Relaxed structures: I41/amd Sn(110) on Cmcm NiB(111)

6 cells of Sn(110) on 5 of NiB(111), with [1-1-3] along [3-1-2]; the film is strained by +3.1% and −3.1% in the plane and +0.5% along its normal. The learned potential PET-MAD placed the film on the substrate, for up to three pairs of terminations. DFT then relaxed up to 6 Å on each side of the interface, with the rest of the substrate held and the rest of the film rigid, and the same atoms of each slab alone.

The interface (B60Ni60Sn36), relaxed in r2SCAN+rVV10:
156
Lattice="5.0064 4.0068 0 -9.6409 8.0137 0 0 0 35.84" pbc="T T F"
B 0.738 1.621 6.521
B -6.048 5.628 6.521
B -2.117 5.628 6.521
B 1.814 5.628 6.521
B -4.972 9.634 6.521
Ni -3.121 3.685 6.699
Ni 0.81 3.685 6.699
Ni -5.976 7.692 6.699
Ni -2.045 7.692 6.699
Ni -4.901 11.699 6.699
Ni -1.166 2.09 7.006
B -5.073 4.255 6.968
B -1.143 4.255 6.968
B 2.788 4.255 6.968
Ni -4.021 6.097 7.006
Ni -0.091 6.097 7.006
B -7.928 8.262 6.968
B -3.998 8.262 6.968
Ni -6.877 10.104 7.006
Ni -2.946 10.104 7.006
B -2.059 3.424 8.403
B 1.872 3.424 8.403
B -8.844 7.431 8.403
B -4.914 7.431 8.403
B -0.983 7.431 8.403
Ni 0.803 1.531 8.64
Ni -5.983 5.538 8.64
Ni -2.052 5.538 8.64
Ni 1.878 5.538 8.64
Ni -4.908 9.545 8.64
Ni -4.032 3.932 9.039
Ni -0.102 3.932 9.039
Ni 3.829 3.932 9.039
Ni -6.887 7.939 9.039
Ni -2.957 7.939 9.039
B -1.138 2.07 9.15
B -3.994 6.077 9.15
B -0.063 6.077 9.15
B -6.849 10.083 9.15
B -2.918 10.083 9.15
B -4.927 5.232 10.439
B -0.997 5.232 10.439
B 2.934 5.232 10.439
B -7.782 9.238 10.439
B -3.852 9.238 10.439
Ni -2.062 3.361 10.574
Ni 1.869 3.361 10.574
Ni -8.848 7.368 10.574
Ni -4.917 7.368 10.574
Ni -0.986 7.368 10.574
Ni -0.079 1.735 10.998
Ni -6.865 5.742 10.998
Ni -2.934 5.742 10.998
Ni 0.997 5.742 10.998
Ni -5.789 9.749 10.998
B -4.006 3.881 11.155
B -0.075 3.882 11.155
B 3.856 3.882 11.155
B -6.861 7.888 11.155
B -2.93 7.888 11.155
B -1.001 3.038 12.425
B 2.93 3.038 12.425
B -7.787 7.044 12.425
B -3.856 7.044 12.425
B 0.075 7.044 12.425
Ni -4.927 5.184 12.582
Ni -0.997 5.184 12.582
Ni 2.934 5.184 12.582
Ni -7.782 9.191 12.582
Ni -3.852 9.191 12.582
Ni -2.939 3.558 13.002
Ni 0.995 3.557 13.004
Ni -5.791 7.558 12.998
Ni -1.865 7.561 13.001
Ni -4.713 11.568 13.001
B -0.074 1.694 13.145
B -5.783 9.707 13.142
B -2.929 5.705 13.154
B 1.004 5.703 13.152
B -1.856 9.71 13.152
B -0.99 0.849 14.429
B -3.861 4.859 14.431
B 0.076 4.863 14.436
B -6.703 8.86 14.412
B -2.784 8.862 14.425
Ni -0.984 2.992 14.553
Ni 2.95 2.99 14.561
Ni -7.779 6.997 14.584
Ni -3.854 6.995 14.583
Ni 0.084 6.996 14.558
Ni 1.002 1.372 14.972
Ni -5.792 5.366 14.974
Ni -1.862 5.368 14.978
Ni 2.082 5.371 14.987
Ni -4.704 9.384 14.974
B -2.958 3.514 15.177
B 0.985 3.52 15.17
B -5.806 7.521 15.18
B -1.891 7.52 15.188
B -4.721 11.537 15.187
B 0.094 2.712 16.54
B -6.684 6.689 16.521
B -2.764 6.687 16.548
B -5.599 10.725 16.548
Ni -0.952 0.863 16.64
Ni -3.842 4.852 16.595
Ni 0.104 4.86 16.595
B 1.168 6.701 16.551
Ni -6.68 8.907 16.574
Ni -2.763 8.864 16.623
Ni -1.839 3.248 16.888
Ni 2.095 3.265 16.901
Ni -0.767 7.256 16.913
Ni -8.607 7.281 16.974
Ni -4.709 7.273 16.976
B 1.07 1.383 17.075
B -5.737 5.36 17.104
B -1.814 5.368 17.126
B 2.129 5.377 17.122
B -4.659 9.381 17.076
Sn -6.639 7.94 18.929
Sn 4.739 4.153 19.096
Sn -3.375 8.177 19.092
Sn -5.032 4.219 19.185
Sn -1.699 4.231 19.247
Sn 1.47 4.213 19.202
Sn 1.282 1.912 21.042
Sn -5.21 9.907 21.002
Sn -2.014 1.961 21.126
Sn -6.869 5.926 21.116
Sn -3.552 5.974 21.113
Sn -0.258 6.016 21.183
Sn -3.303 3.799 23.193
Sn 0.01 3.763 23.16
Sn 3.268 3.782 23.176
Sn -8.191 7.796 23.16
Sn -4.922 7.814 23.165
Sn -1.633 7.798 23.215
Sn -0.526 1.637 25.221
Sn -5.346 5.644 25.221
Sn -2.071 5.644 25.221
Sn 1.205 5.644 25.221
Sn -6.891 9.65 25.221
Sn -3.616 9.65 25.221
Sn -1.293 3.643 27.366
Sn 1.983 3.643 27.366
Sn -6.113 7.65 27.366
Sn -2.837 7.65 27.366
Sn 0.438 7.65 27.366
Sn -4.382 11.656 27.366
Sn 1.12 1.635 29.371
Sn -3.701 5.642 29.371
Sn -0.425 5.642 29.371
Sn 2.851 5.642 29.371
Sn -5.245 9.649 29.371
Sn -1.97 9.649 29.371

The strained slab of I41/amd Sn(110) alone (Sn36), relaxed in r2SCAN+rVV10:
36
Lattice="5.0064 4.0068 0 -9.6409 8.0137 0 0 0 24" pbc="T T F"
Sn -1.942 4.165 6.842
Sn 1.334 4.165 6.842
Sn 4.61 4.165 6.842
Sn -6.762 8.171 6.842
Sn -3.486 8.171 6.842
Sn -0.211 8.171 6.842
Sn -2.129 1.917 8.779
Sn 1.147 1.917 8.78
Sn -6.949 5.924 8.779
Sn -3.674 5.923 8.779
Sn -0.399 5.924 8.779
Sn -5.219 9.931 8.779
Sn -3.341 3.857 10.957
Sn -0.066 3.858 10.958
Sn 3.209 3.858 10.957
Sn -8.162 7.865 10.957
Sn -4.887 7.865 10.957
Sn -1.611 7.865 10.957
Sn -0.468 1.672 12.988
Sn -5.288 5.679 12.988
Sn -2.013 5.679 12.988
Sn 1.263 5.679 12.988
Sn -6.833 9.686 12.988
Sn -3.557 9.686 12.988
Sn -1.234 3.678 15.133
Sn 2.041 3.678 15.133
Sn -6.055 7.685 15.133
Sn -2.779 7.685 15.133
Sn 0.496 7.685 15.133
Sn -4.324 11.692 15.133
Sn 1.178 1.671 17.138
Sn -3.642 5.677 17.138
Sn -0.367 5.677 17.138
Sn 2.909 5.677 17.138
Sn -5.187 9.684 17.138
Sn -1.911 9.684 17.138
